Relaxed structures from a DFT study of an N vacancy near the interface of Si2N2O on Si(001)

They can include metastable forms and reference structures, such as a clean host or a free molecule. Learned potentials proposed many of the starting structures, and made any amorphous part.

A periodic cell (H8N49O25Si161, net moment 1 μB), relaxed in r2SCAN:
243
Lattice="11.5491 0 0 0 11.5491 0 -0.0578 0.2343 28.0609" pbc="T T T"
O 7.408 7.422 0.088
N 11.311 0.224 0.18
N 3.515 3.351 0.419
Si 6.501 11.506 0.66
Si 9.459 3.898 0.783
Si 5.945 7.636 0.84
Si 1.366 0.361 0.904
Si 5.124 3.717 0.941
Si 9.673 0.099 0.985
Si 1.412 7.841 0.963
Si 10.511 7.816 0.996
Si 2.111 4.02 1.264
Si 5.816 1.816 2.12
Si 9.639 5.886 2.092
Si 5.97 9.651 2.08
Si 1.902 9.86 2.092
Si 5.605 5.733 2.184
Si 9.497 2.046 2.285
Si 9.756 9.678 2.251
Si 1.954 6.022 2.401
Si 1.677 2.072 2.467
Si 3.918 9.765 3.391
Si 3.82 1.908 3.507
Si 7.657 5.83 3.453
Si 7.608 1.979 3.623
Si 11.489 5.792 3.608
Si 7.785 9.627 3.567
Si 0.08 9.771 3.635
Si 3.859 5.947 3.709
Si 11.345 2.043 3.763
Si 3.849 0.043 4.905
Si 3.843 3.887 4.871
Si 7.673 3.946 4.898
Si 7.683 7.716 4.917
Si 11.536 7.78 4.925
Si 3.883 7.91 4.931
Si 7.695 11.573 4.93
Si 11.504 0.084 5.037
Si 11.48 3.958 5.052
Si 1.932 0.071 6.299
Si 5.764 0.057 6.28
Si 1.934 3.897 6.268
Si 5.748 3.941 6.254
Si 9.544 3.942 6.336
Si 1.931 7.791 6.273
Si 5.779 7.811 6.314
Si 9.605 7.758 6.3
Si 9.573 11.598 6.351
Si 1.928 1.999 7.649
Si 5.767 2.014 7.614
Si 1.942 5.828 7.607
Si 5.737 5.844 7.639
Si 9.581 2.003 7.668
Si 9.587 5.844 7.686
Si 1.903 9.7 7.659
Si 5.768 9.724 7.682
Si 9.578 9.677 7.692
Si -0.016 2 8.991
Si 3.851 2.023 8.993
Si 7.66 2.011 9.015
Si 0.012 5.798 8.974
Si 3.823 5.816 9.011
Si 7.652 5.831 9.024
Si -0.016 9.689 9.02
Si 3.831 9.713 9.025
Si 7.664 9.722 9.062
Si 0.006 7.717 10.314
Si 3.825 7.75 10.329
Si 7.647 7.759 10.35
Si -0.016 0.093 10.358
Si 3.839 0.126 10.364
Si 7.665 0.122 10.404
Si -0.004 3.897 10.391
Si 3.819 3.903 10.414
Si 7.664 3.903 10.411
Si 9.613 7.721 11.623
Si 9.616 0.104 11.721
Si 1.913 0.16 11.715
Si 5.727 7.715 11.695
Si 1.916 7.752 11.684
Si 5.733 0.125 11.765
Si 1.894 3.894 11.808
Si 5.737 3.876 11.787
Si 9.614 3.888 11.757
Si 9.622 9.647 12.93
Si 1.903 9.734 12.94
Si 9.571 5.856 13.045
Si 5.706 9.666 12.964
Si 5.754 5.811 13.105
Si 1.92 5.868 13.105
Si 5.726 2.004 13.248
Si 9.658 1.977 13.172
Si 1.889 1.991 13.251
Si 7.669 9.528 14.193
Si 3.784 9.68 14.304
Si -0.008 9.818 14.259
Si 11.486 5.991 14.37
Si 7.737 1.929 14.524
Si 3.856 5.798 14.488
Si 7.681 5.765 14.463
Si 3.791 1.975 14.691
Si 11.516 2.033 14.681
Si -0.032 7.994 15.65
Si 7.661 11.351 15.581
Si 7.596 7.737 15.725
Si 3.782 7.798 15.699
Si -0.008 4.19 15.823
Si 7.825 3.878 15.9
Si 3.807 11.417 15.868
Si 11.431 11.479 15.921
Si 3.815 4 16.054
Si 9.55 8.209 16.905
Si 5.845 10.67 16.874
Si 1.852 7.863 17.047
Si 5.647 8.159 17.054
Si 5.892 3.661 17.21
Si 1.837 11.061 17.192
Si 9.36 11.097 17.161
Si 9.742 4.405 17.318
Si 1.806 4.651 17.267
O 9.268 0.987 17.991
N 1.695 6.305 17.984
N 1.893 9.428 17.962
N 9.093 9.574 18.056
N 6.073 2.174 18.235
H 10.087 3.333 18.276
O 1.51 3.488 18.403
O 5.316 7.254 18.428
N 1.963 0.623 18.514
Si 9.767 6.569 18.457
N 6.289 4.676 18.619
Si 6.136 0.473 18.701
N 8.258 7.137 19.094
Si 1.73 2.159 19.288
Si 5.495 5.966 19.426
Si 8.816 1.42 19.475
Si 6.623 3.237 19.486
Si 8.294 8.832 19.488
Si 1.127 6.563 19.633
N 11.028 7.042 19.623
N 4.84 11.177 19.573
Si 3.311 0.329 19.665
Si 1.64 9.46 19.67
N 7.462 0.449 19.865
N 3.365 2.041 19.888
N 8.222 2.984 19.944
H 7.917 6.653 19.919
N 4.106 5.133 20.02
O 6.81 9.368 19.956
O 0.066 9.646 20.043
N 2.099 7.915 20.319
O 10.06 1.095 20.455
Si 4.098 3.392 20.624
N 2.486 10.657 20.59
N 0.761 2.39 20.746
N 1.355 5.292 20.697
Si 10.848 8.376 20.728
Si 5.487 9.999 20.743
O 5.687 3.083 20.82
O 6.264 6.468 20.833
N 9.226 8.761 20.952
Si 2.978 5.446 21.264
N 4.707 8.576 21.432
Si 10.833 2.034 21.533
Si 7.446 0.314 21.586
Si 1.296 3.805 21.586
Si 8.414 3.234 21.658
O 10.03 3.46 21.732
N 3.011 3.826 21.836
Si 3.049 8.129 21.795
N 5.956 11.151 21.982
H 7.683 4.415 22.094
Si 5.888 7.44 22.108
O -0.028 8.144 22.194
Si 2.369 10.812 22.265
N 8.658 10.946 22.346
N 7.986 1.752 22.477
N 3.016 6.582 22.528
Si 8.675 9.26 22.491
O 3.528 0.243 22.75
N 7.151 8.451 22.758
O 1.034 11.458 22.858
N 2.55 9.282 22.95
Si 5.069 0.383 23.202
N 10.689 1.426 23.184
Si 9.085 0.702 23.394
N 5.048 2.099 23.357
H 5.909 2.628 23.415
N 5.365 6.378 23.478
H 6.767 8.797 23.639
O 8.011 5.995 23.836
Si 11.137 8.027 23.77
Si 0.708 1.122 23.891
N 1.981 2.297 23.931
N 9.736 9.064 23.918
Si 3.733 6.017 24.029
N 10.695 6.4 24.002
Si 3.726 2.673 24.257
N 3.361 4.371 24.407
Si 6.569 5.96 24.58
Si 2.218 9.385 24.623
Si 1.745 3.793 24.776
Si 11.487 5.115 24.8
Si 9.286 5.874 24.793
N 5.378 11.422 24.792
N 0.904 8.252 24.88
N 8.509 11.543 24.903
H 1.831 10.728 24.953
N 9.973 4.316 25.117
H 5.233 10.465 25.086
O 6.564 4.471 25.223
Si 9.216 10.012 25.276
O 0.542 0.738 25.459
N 3.171 6.789 25.484
O 3.55 9.302 25.632
O 6.486 7.108 25.735
N 4.034 2.116 25.925
Si 5.358 1.032 26.049
Si 1.492 7.101 26.039
N 6.836 1.968 26.13
O 8.102 9.177 26.127
O 8.958 6.663 26.188
N 9.762 1.71 26.342
N 0.495 5.797 26.335
O 10.425 10.475 26.271
Si 8.22 0.966 26.36
N 1.621 3.371 26.454
Si 9.779 3.393 26.535
Si 10.96 0.465 26.556
Si 6.879 3.63 26.602
Si 7.75 7.673 26.585
Si 3.608 8.016 26.639
Si 2.92 2.497 27.181
N 8.362 3.876 27.399
Si 0.763 4.48 27.467
N 2.076 7.89 27.451
O 5.39 11.725 27.452
O 5.764 4.227 27.57
H 10.057 8.178 27.641
O 4.814 8.077 27.675
O 2.377 1.063 27.797
N 10.782 3.877 27.827
N 8.104 0.285 28.001

A periodic cell (H8N49O25Si161, charge +1), relaxed in r2SCAN:
243
Lattice="11.5491 0 0 0 11.5491 0 -0.0578 0.2343 28.0609" pbc="T T T"
O 7.445 7.374 0.099
N 11.364 0.18 0.167
N 3.556 3.427 0.396
Si 9.54 3.897 0.713
Si 6.533 11.452 0.682
Si 5.975 7.612 0.842
Si 1.435 0.368 0.871
Si 9.722 0.073 1.001
Si 5.157 3.729 0.992
Si 10.524 7.823 0.99
Si 1.417 7.851 0.962
Si 2.112 4.049 1.21
Si 5.824 1.791 2.115
Si 9.665 5.876 2.059
Si 5.998 9.617 2.101
Si 1.939 9.868 2.08
Si 9.52 2.051 2.243
Si 5.622 5.737 2.214
Si 9.785 9.666 2.272
Si 1.699 2.092 2.424
Si 1.95 6.028 2.386
Si 7.689 5.818 3.446
Si 3.938 9.754 3.396
Si 3.826 1.907 3.501
Si 7.633 1.973 3.599
Si 11.498 5.793 3.602
Si 7.813 9.618 3.582
Si 0.118 9.776 3.634
Si 11.368 2.051 3.73
Si 3.852 5.939 3.708
Si 3.859 0.041 4.902
Si 3.852 3.882 4.871
Si 7.689 3.935 4.889
Si 7.709 7.702 4.919
Si 0.004 7.782 4.922
Si 3.889 7.901 4.935
Si 7.714 11.576 4.925
Si 11.52 0.096 5.024
Si 11.492 3.955 5.04
Si 5.762 3.939 6.248
Si 1.941 0.075 6.297
Si 5.778 0.062 6.274
Si 9.591 0.054 6.347
Si 1.941 3.894 6.266
Si 9.558 3.937 6.33
Si 1.939 7.788 6.28
Si 5.793 7.803 6.309
Si 9.625 7.758 6.303
Si 5.776 2.016 7.615
Si 1.949 5.824 7.609
Si 5.749 5.84 7.639
Si 1.934 2 7.652
Si 9.591 2.004 7.669
Si 9.6 5.84 7.683
Si 1.906 9.703 7.66
Si 5.778 9.723 7.674
Si 9.588 9.681 7.691
Si -0.01 2.002 8.996
Si 3.856 2.027 8.994
Si 7.669 2.015 9.017
Si 0.02 5.796 8.977
Si 3.831 5.815 9.01
Si 7.666 5.833 9.023
Si -0.012 9.692 9.025
Si 3.838 9.715 9.021
Si 7.671 9.723 9.062
Si 0.007 7.717 10.316
Si 3.827 7.75 10.327
Si -0.017 0.096 10.364
Si 3.84 0.13 10.363
Si 7.669 0.125 10.406
Si -0.001 3.899 10.397
Si 3.821 3.907 10.417
Si 7.671 3.908 10.415
Si 7.656 7.759 10.355
Si 9.621 7.722 11.637
Si 9.615 0.11 11.731
Si 1.913 0.166 11.719
Si 5.727 7.711 11.693
Si 1.916 7.756 11.687
Si 5.733 0.132 11.763
Si 1.895 3.901 11.814
Si 5.739 3.884 11.788
Si 9.618 3.895 11.766
Si 1.898 9.74 12.943
Si 9.626 9.653 12.941
Si 5.704 9.668 12.951
Si 5.745 5.811 13.117
Si 1.912 5.875 13.113
Si 9.575 5.857 13.066
Si 5.725 2.013 13.247
Si 9.656 1.986 13.183
Si 1.882 1.998 13.256
Si 7.66 9.521 14.185
Si 3.786 9.68 14.294
Si -0.005 9.835 14.278
Si 11.489 6.001 14.4
Si 7.73 1.94 14.532
Si 3.84 5.804 14.501
Si 7.672 5.764 14.475
Si 3.788 1.988 14.686
Si 11.513 2.052 14.696
Si 7.665 11.35 15.561
Si 7.568 7.738 15.73
Si 3.758 7.81 15.704
Si 11.502 8.014 15.671
Si 3.824 11.425 15.845
Si 7.805 3.885 15.926
Si -0.015 4.2 15.863
Si 11.442 11.505 15.944
Si 3.768 4.002 16.068
Si 9.516 8.222 16.902
Si 5.851 10.664 16.855
Si 1.837 7.879 17.065
Si 5.618 8.149 17.068
Si 5.84 3.678 17.204
Si 1.878 11.096 17.185
Si 9.351 11.101 17.151
Si 9.726 4.429 17.344
Si 1.779 4.658 17.341
O 9.216 0.989 17.98
N 1.693 6.329 17.994
N 1.904 9.473 17.97
N 9.063 9.594 18.06
N 6.005 2.187 18.254
H 10.085 3.35 18.289
N 2.103 0.709 18.491
O 1.507 3.463 18.485
Si 9.754 6.609 18.474
O 5.257 7.26 18.453
N 6.211 4.685 18.634
Si 6.124 0.476 18.67
N 8.231 7.173 19.104
Si 1.703 2.157 19.378
Si 5.39 5.961 19.445
Si 8.801 1.42 19.469
Si 6.631 3.253 19.466
Si 8.28 8.862 19.497
N 4.832 11.165 19.542
N 11.029 7.147 19.576
Si 3.321 0.314 19.684
Si 1.113 6.56 19.668
Si 1.632 9.485 19.67
N 7.421 0.474 19.866
N 8.234 2.998 19.915
H 7.854 6.67 19.901
O 6.809 9.405 20.047
N 4.005 5.135 20.082
O 0.069 9.733 20.052
N 3.278 2.004 20.249
N 2.089 7.974 20.329
O 10.075 1.128 20.418
Si 4.172 3.505 20.643
N 2.476 10.689 20.61
N 1.188 5.283 20.675
Si 10.859 8.437 20.706
O 5.729 3.094 20.834
O 6.221 6.429 20.832
Si 5.437 10.015 20.758
N 9.236 8.813 20.945
N 0.898 2.075 20.963
Si 2.673 5.303 21.319
N 4.707 8.563 21.433
Si 7.328 0.344 21.576
Si 10.836 1.994 21.566
Si 8.458 3.239 21.623
O 10.077 3.425 21.747
Si 3.037 8.109 21.783
Si 2.263 2.35 21.994
N 3.153 3.772 21.962
H 7.748 4.436 22.044
N 5.783 11.269 21.996
Si 5.882 7.427 22.085
O -0.012 8.209 22.182
Si 2.326 10.832 22.273
N 7.935 1.768 22.443
N 8.476 10.921 22.355
N 2.938 6.554 22.526
Si 8.645 9.245 22.474
O 3.33 0.596 22.61
N 7.188 8.332 22.787
O 0.953 11.336 22.926
H 6.047 2.58 22.97
N 2.685 9.349 22.98
Si 4.925 0.564 23.214
N 10.537 1.299 23.175
Si 8.944 0.654 23.386
N 5.261 2.236 23.513
N 5.357 6.394 23.483
N 1.611 2.316 23.607
Si 11.133 8.036 23.741
H 6.849 8.604 23.711
Si 0.504 1.029 23.885
N 9.722 9.071 23.888
O 7.974 5.646 23.998
Si 3.703 6.099 23.996
N 10.7 6.394 23.966
N 3.483 4.414 24.445
Si 1.894 3.688 24.632
Si 6.499 5.865 24.584
Si 2.241 9.409 24.639
Si 4.701 3.289 24.729
Si 0.071 5.112 24.687
Si 9.361 5.776 24.811
N 5.092 11.481 24.777
N 0.913 8.276 24.853
N 8.424 11.487 24.92
N 10.133 4.246 25.05
H 4.875 10.521 25.023
H 1.881 10.758 24.976
O 6.129 4.273 25.176
Si 9.175 9.964 25.26
O 0.558 0.727 25.466
N 3.188 6.843 25.465
O 3.553 9.333 25.682
O 6.527 6.875 25.835
Si 1.505 7.123 26.017
Si 5.376 0.971 26.095
N 4.262 2.288 26.058
O 8.071 9.072 26.076
N 6.873 1.897 26.169
O 9.04 6.618 26.177
O 10.395 10.446 26.243
N 9.784 1.645 26.322
N 1.706 3.324 26.323
N 0.557 5.776 26.255
Si 8.255 0.892 26.389
Si 9.87 3.331 26.452
Si 10.976 0.408 26.562
Si 7.796 7.57 26.602
Si 6.914 3.52 26.687
Si 3.616 8.028 26.663
Si 2.986 2.556 27.188
N 8.441 3.887 27.261
Si 0.827 4.446 27.353
N 2.078 7.885 27.448
O 5.442 11.615 27.442
H 10.06 8.205 27.638
O 5.894 4.244 27.653
O 4.849 8.055 27.666
O 2.459 1.098 27.756
N 10.854 3.825 27.753
N 8.14 0.234 28.02

A periodic cell (H8N49O25Si161, charge +1), relaxed in r2SCAN:
243
Lattice="11.5491 0 0 0 11.5491 0 -0.0578 0.2343 28.0609" pbc="T T T"
N 11.407 0.238 0.082
O 7.466 7.433 0.1
N 3.584 3.452 0.395
Si 9.556 3.92 0.724
Si 6.572 11.496 0.674
Si 1.455 0.406 0.829
Si 5.992 7.672 0.832
Si 9.771 0.104 0.936
Si 5.182 3.761 0.993
Si 10.554 7.85 0.989
Si 1.442 7.894 0.995
Si 2.147 4.061 1.23
Si 5.857 1.822 2.113
Si 9.685 5.902 2.056
Si 6.025 9.663 2.099
Si 1.956 9.915 2.084
Si 9.546 2.057 2.227
Si 5.635 5.779 2.197
Si 9.817 9.708 2.243
Si 1.726 2.097 2.419
Si 1.971 6.047 2.392
Si 7.703 5.839 3.434
Si 3.959 9.779 3.392
Si 3.852 1.913 3.493
Si 7.664 1.983 3.595
Si 11.514 5.806 3.6
Si 7.846 9.643 3.567
Si 0.132 9.801 3.631
Si 11.389 2.059 3.72
Si 3.875 5.954 3.708
Si 3.876 0.054 4.903
Si 3.869 3.888 4.862
Si 7.706 3.947 4.878
Si 7.728 7.721 4.904
Si 0.017 7.797 4.913
Si 3.904 7.917 4.928
Si 7.73 11.587 4.923
Si 11.529 0.11 5.025
Si 11.505 3.96 5.032
Si 5.778 3.934 6.24
Si 1.953 0.078 6.293
Si 5.793 0.063 6.272
Si 9.601 0.057 6.347
Si 1.955 3.891 6.256
Si 9.569 3.937 6.324
Si 1.952 7.792 6.27
Si 5.81 7.809 6.298
Si 9.637 7.761 6.296
Si 1.942 1.998 7.649
Si 5.785 2.012 7.615
Si 1.956 5.821 7.596
Si 5.757 5.837 7.625
Si 9.593 2.003 7.67
Si 9.605 5.838 7.675
Si 1.913 9.702 7.652
Si 5.785 9.721 7.669
Si 9.593 9.679 7.686
Si -0.005 1.99 8.991
Si 3.862 2.012 8.994
Si 7.672 1.998 9.023
Si 0.025 5.784 8.966
Si 3.836 5.801 8.996
Si 7.667 5.818 9.015
Si -0.006 9.681 9.015
Si 3.843 9.703 9.014
Si 7.674 9.712 9.057
Si 0.007 7.702 10.301
Si 3.824 7.733 10.313
Si 7.647 7.745 10.343
Si 3.84 0.109 10.364
Si 7.665 0.102 10.414
Si -0.002 3.885 10.389
Si 3.821 3.893 10.411
Si 7.667 3.891 10.414
Si -0.017 11.628 10.358
Si 9.614 7.699 11.613
Si 1.908 0.136 11.718
Si 1.912 7.731 11.671
Si 5.717 7.687 11.685
Si 9.618 11.627 11.731
Si 1.891 3.877 11.805
Si 5.733 3.857 11.787
Si 9.617 3.87 11.76
Si 5.725 11.643 11.775
Si 9.62 9.612 12.935
Si 1.886 9.703 12.939
Si 9.565 5.84 13.043
Si 5.68 9.623 12.97
Si 5.737 5.788 13.108
Si 1.905 5.851 13.098
Si 1.871 1.969 13.248
Si 5.709 1.981 13.248
Si 9.649 1.955 13.177
Si 7.654 9.473 14.178
Si 3.75 9.627 14.317
Si -0.015 9.766 14.279
Si 11.475 5.973 14.374
Si 7.719 1.904 14.52
Si 7.67 5.742 14.458
Si 3.828 5.768 14.487
Si 3.765 1.942 14.689
Si 11.504 2.005 14.692
Si 7.631 11.308 15.538
Si 3.733 7.744 15.731
Si 7.586 7.7 15.739
Si 11.509 7.95 15.698
Si 11.506 4.174 15.826
Si 7.794 3.858 15.896
Si 3.767 11.379 15.864
Si 11.411 11.436 15.927
Si 3.749 3.971 16.05
Si 5.815 10.635 16.833
Si 9.532 8.171 16.943
Si 5.619 8.132 17.048
Si 1.824 7.786 17.14
Si 9.315 11.058 17.12
Si 5.83 3.663 17.167
Si 1.809 11.001 17.211
Si 9.706 4.387 17.325
Si 1.744 4.619 17.305
O 9.166 0.975 17.897
N 1.902 9.376 18.009
N 1.645 6.227 18.112
N 9.05 9.56 18.062
N 6.015 2.167 18.184
H 10.081 3.299 18.253
O 1.407 3.453 18.429
N 1.914 0.584 18.523
Si 9.735 6.537 18.516
O 5.279 7.266 18.45
Si 6.073 0.462 18.633
N 6.206 4.67 18.6
N 8.221 7.135 19.13
Si 1.68 2.122 19.282
Si 8.743 1.399 19.383
Si 6.587 3.222 19.424
Si 5.427 5.96 19.424
Si 8.26 8.838 19.501
N 4.793 11.157 19.523
Si 3.272 0.315 19.649
N 10.987 6.942 19.734
Si 1.637 9.406 19.711
N 7.385 0.449 19.806
Si 1.074 6.414 19.798
N 3.329 2.043 19.851
N 8.193 2.976 19.857
H 7.859 6.656 19.95
N 4.037 5.133 20.039
O 6.789 9.383 20.043
O 0.054 9.598 20.026
O 10.016 1.052 20.318
N 2.061 7.853 20.398
Si 4.1 3.388 20.572
N 2.481 10.644 20.624
Si 10.835 8.35 20.746
N 0.764 2.274 20.79
O 5.679 3.052 20.78
O 6.2 6.447 20.842
Si 5.419 10.036 20.753
N 1.302 5.133 20.95
N 9.223 8.776 20.948
Si 10.748 1.959 21.429
Si 2.959 5.386 21.364
Si 7.324 0.335 21.519
N 4.687 8.596 21.464
Si 8.405 3.234 21.559
O 10.027 3.42 21.641
Si 1.476 3.487 21.774
Si 3.024 8.162 21.84
N 3.151 3.758 21.904
H 7.702 4.437 21.986
N 5.807 11.264 21.973
Si 5.877 7.457 22.095
O -0.015 8.179 22.211
Si 2.359 10.92 22.293
N 8.479 10.927 22.308
N 7.907 1.768 22.379
Si 8.641 9.26 22.467
N 3.014 6.604 22.575
O 3.434 0.482 22.759
N 7.188 8.353 22.795
O 1.008 11.56 22.863
H 6.117 2.571 22.981
N 2.571 9.38 22.988
N 10.486 1.316 23.053
Si 4.98 0.55 23.234
Si 8.927 0.67 23.331
N 1.235 2.808 23.42
N 5.325 2.239 23.521
N 5.384 6.433 23.51
Si 0.481 1.275 23.739
H 6.837 8.645 23.708
Si 11.129 8.077 23.775
N 9.729 9.114 23.871
O 7.995 5.652 24
N 10.696 6.451 24.01
Si 3.749 6.15 24.063
N 3.52 4.455 24.42
Si 1.884 3.863 24.646
Si 6.53 5.903 24.601
Si 2.18 9.472 24.65
Si 4.725 3.303 24.691
Si 0.095 5.254 24.805
Si 9.366 5.801 24.83
N 5.239 11.482 24.8
N 0.901 8.297 24.897
N 8.444 11.531 24.887
H 1.737 10.8 24.979
N 10.188 4.308 25.083
H 4.953 10.545 25.059
O 6.148 4.317 25.186
Si 9.224 10.03 25.236
O 0.588 0.964 25.334
N 3.203 6.887 25.517
O 3.516 9.408 25.664
O 6.566 6.948 25.825
N 4.276 2.313 26.028
Si 5.416 1.009 26.093
Si 1.517 7.187 26.085
O 8.163 9.132 26.105
O 10.504 10.546 26.123
N 6.902 1.944 26.173
O 9.047 6.643 26.195
N 9.8 1.702 26.278
N 1.742 3.417 26.317
Si 8.282 0.935 26.356
N 0.531 5.881 26.394
Si 11.051 0.519 26.455
Si 9.896 3.376 26.463
Si 7.834 7.632 26.608
Si 6.938 3.563 26.685
Si 3.629 8.123 26.67
Si 3.015 2.607 27.165
N 8.465 3.929 27.267
Si 0.842 4.488 27.399
N 2.112 7.979 27.483
O 5.454 11.679 27.461
O 4.888 8.159 27.641
H 10.113 8.236 27.631
O 2.471 1.149 27.716
O 5.917 4.28 27.655
N 10.878 3.83 27.778
N 8.176 0.263 27.984

A periodic cell (H8N49O25Si161, charge +1), relaxed in r2SCAN:
243
Lattice="11.5491 0 0 0 11.5491 0 -0.0578 0.2343 28.0609" pbc="T T T"
O 7.4 7.433 0.094
N 11.297 0.243 0.176
N 3.501 3.361 0.409
Si 6.483 11.52 0.659
Si 9.447 3.906 0.787
Si 1.353 0.372 0.905
Si 5.111 3.727 0.939
Si 5.938 7.649 0.85
Si 9.659 0.11 0.986
Si 10.501 7.825 0.998
Si 1.4 7.854 0.975
Si 2.101 4.025 1.27
Si 5.804 1.827 2.119
Si 9.627 5.894 2.093
Si 5.96 9.665 2.083
Si 1.891 9.873 2.096
Si 5.594 5.741 2.184
Si 9.744 9.687 2.25
Si 9.485 2.054 2.287
Si 1.944 6.03 2.403
Si 1.667 2.077 2.47
Si 3.908 9.774 3.392
Si 3.811 1.914 3.509
Si 7.647 5.835 3.453
Si 7.596 1.986 3.624
Si 11.478 5.797 3.608
Si 7.775 9.636 3.567
Si 0.068 9.78 3.636
Si 3.85 5.952 3.711
Si 11.334 2.049 3.764
Si 3.84 0.049 4.907
Si 3.835 3.891 4.872
Si 7.663 3.951 4.899
Si 7.673 7.722 4.915
Si 11.526 7.786 4.923
Si 3.874 7.916 4.931
Si 7.686 11.58 4.931
Si 11.494 0.091 5.038
Si 11.471 3.963 5.052
Si 1.923 0.075 6.299
Si 5.756 0.06 6.28
Si 1.926 3.899 6.267
Si 5.74 3.944 6.254
Si 9.535 3.945 6.335
Si 1.921 7.795 6.272
Si 5.77 7.815 6.313
Si 9.596 7.761 6.298
Si 9.564 0.053 6.352
Si 1.921 2.002 7.649
Si 5.76 2.016 7.614
Si 1.934 5.831 7.605
Si 5.73 5.846 7.637
Si 9.574 2.006 7.668
Si 9.579 5.846 7.684
Si 1.896 9.703 7.657
Si 5.761 9.726 7.681
Si 9.57 9.679 7.691
Si 3.844 2.023 8.992
Si 7.654 2.01 9.015
Si 11.527 2.001 8.989
Si 0.005 5.798 8.971
Si 3.816 5.816 9.007
Si 7.646 5.83 9.021
Si 3.824 9.713 9.023
Si 11.526 9.69 9.017
Si 7.657 9.72 9.061
Si 0.001 7.716 10.309
Si 3.82 7.748 10.325
Si 7.642 7.757 10.347
Si -0.022 0.092 10.355
Si 3.834 0.124 10.362
Si 7.66 0.12 10.404
Si -0.009 3.897 10.388
Si 3.814 3.903 10.411
Si 7.659 3.901 10.409
Si 9.609 7.717 11.618
Si 9.612 0.1 11.72
Si 1.908 0.156 11.712
Si 1.911 7.748 11.679
Si 5.721 7.709 11.69
Si 5.727 0.12 11.763
Si 1.889 3.892 11.803
Si 5.732 3.873 11.783
Si 9.61 3.885 11.753
Si 9.619 9.641 12.926
Si 1.9 9.729 12.935
Si 9.567 5.852 13.04
Si 5.704 9.658 12.96
Si 5.75 5.805 13.102
Si 1.917 5.864 13.099
Si 1.884 1.988 13.246
Si 5.723 2.001 13.244
Si 9.653 1.973 13.168
Si 7.667 9.522 14.188
Si 3.781 9.666 14.297
Si -0.009 9.803 14.255
Si 11.483 5.985 14.363
Si 7.733 1.926 14.52
Si 3.851 5.79 14.484
Si 7.678 5.764 14.459
Si 3.786 1.968 14.684
Si 11.514 2.022 14.675
Si 7.663 11.348 15.573
Si 7.597 7.733 15.723
Si 3.784 7.786 15.699
Si 11.515 7.98 15.652
Si -0.018 4.181 15.814
Si 7.822 3.878 15.893
Si 3.814 11.407 15.854
Si 11.43 11.465 15.914
Si 3.812 3.99 16.052
Si 9.549 8.204 16.908
Si 5.849 10.671 16.868
Si 1.855 7.845 17.045
Si 5.649 8.163 17.05
Si 5.892 3.669 17.206
Si 1.845 11.025 17.162
Si 9.361 11.091 17.151
Si 9.738 4.403 17.314
Si 1.796 4.641 17.252
O 9.271 0.987 17.978
N 1.69 6.282 18.005
N 1.901 9.408 17.964
N 9.093 9.573 18.06
N 6.087 2.184 18.239
H 10.093 3.332 18.273
O 1.486 3.488 18.424
O 5.314 7.268 18.435
N 1.986 0.596 18.489
Si 9.755 6.564 18.461
N 6.288 4.685 18.624
Si 6.145 0.479 18.69
N 8.254 7.137 19.113
Si 1.754 2.117 19.214
Si 5.508 5.984 19.425
Si 8.822 1.42 19.458
Si 6.655 3.249 19.478
Si 8.295 8.837 19.489
Si 1.111 6.572 19.631
N 11.017 7.03 19.646
N 4.851 11.182 19.573
Si 3.324 0.315 19.661
Si 1.641 9.449 19.665
N 7.465 0.463 19.86
N 3.368 2.05 19.866
N 8.254 2.995 19.941
N 4.105 5.146 20.026
H 7.931 6.661 19.95
O 6.814 9.376 19.966
O 0.071 9.637 20.04
N 2.096 7.898 20.331
O 10.072 1.075 20.432
Si 4.137 3.402 20.584
N 2.483 10.655 20.584
N 0.77 2.333 20.742
N 1.342 5.287 20.74
Si 10.842 8.38 20.738
Si 5.495 10.009 20.749
O 5.711 3.096 20.816
O 6.255 6.475 20.845
N 9.225 8.774 20.957
Si 1.448 3.733 21.323
Si 3.006 5.484 21.293
N 4.704 8.59 21.437
Si 10.821 1.983 21.534
Si 7.446 0.336 21.58
Si 8.463 3.255 21.651
O 10.101 3.453 21.717
N 3.039 3.83 21.82
Si 3.049 8.151 21.806
N 5.954 11.177 21.978
H 7.768 4.458 22.083
Si 5.887 7.457 22.117
O -0.026 8.155 22.201
Si 2.366 10.828 22.261
N 8.649 10.963 22.343
N 8.005 1.778 22.464
N 3.006 6.602 22.548
Si 8.67 9.277 22.493
O 3.519 0.278 22.721
N 7.147 8.468 22.763
O 1.034 11.484 22.852
N 2.548 9.304 22.956
Si 5.059 0.407 23.192
N 10.677 1.417 23.184
N 5.033 2.127 23.341
Si 9.065 0.708 23.405
H 5.895 2.651 23.431
N 5.357 6.397 23.484
H 6.776 8.794 23.657
O 7.997 6.008 23.831
Si 11.128 8.049 23.777
Si 0.693 1.136 23.894
N 1.926 2.365 23.868
N 9.73 9.086 23.916
N 10.68 6.423 24.004
Si 3.735 6.044 24.055
Si 3.714 2.694 24.251
N 3.349 4.391 24.384
Si 6.561 5.977 24.588
Si 2.21 9.405 24.632
Si 1.734 3.831 24.782
Si 11.467 5.155 24.823
Si 9.268 5.89 24.792
N 5.355 11.443 24.78
N 0.9 8.267 24.882
N 8.484 11.553 24.904
H 1.82 10.75 24.951
N 9.964 4.335 25.116
H 5.234 10.481 25.069
O 6.55 4.485 25.22
Si 9.207 10.029 25.279
O 0.55 0.775 25.464
N 3.167 6.803 25.501
O 3.54 9.318 25.634
O 6.479 7.13 25.734
N 3.999 2.121 25.904
Si 5.339 1.046 26.046
N 6.816 1.982 26.12
Si 1.486 7.124 26.052
O 8.101 9.19 26.132
O 8.944 6.674 26.188
O 10.43 10.501 26.248
N 9.749 1.724 26.32
N 0.49 5.816 26.344
Si 8.203 0.982 26.363
N 1.606 3.394 26.442
Si 9.764 3.406 26.533
Si 10.954 0.489 26.555
Si 6.865 3.643 26.602
Si 7.742 7.688 26.594
Si 3.601 8.039 26.655
Si 2.9 2.511 27.179
N 8.348 3.885 27.396
O 5.371 11.742 27.446
Si 0.749 4.491 27.479
N 2.067 7.912 27.459
O 5.743 4.235 27.561
H 10.053 8.188 27.64
O 4.813 8.098 27.678
O 2.353 1.079 27.785
N 10.767 3.887 27.822
N 8.089 0.303 27.996
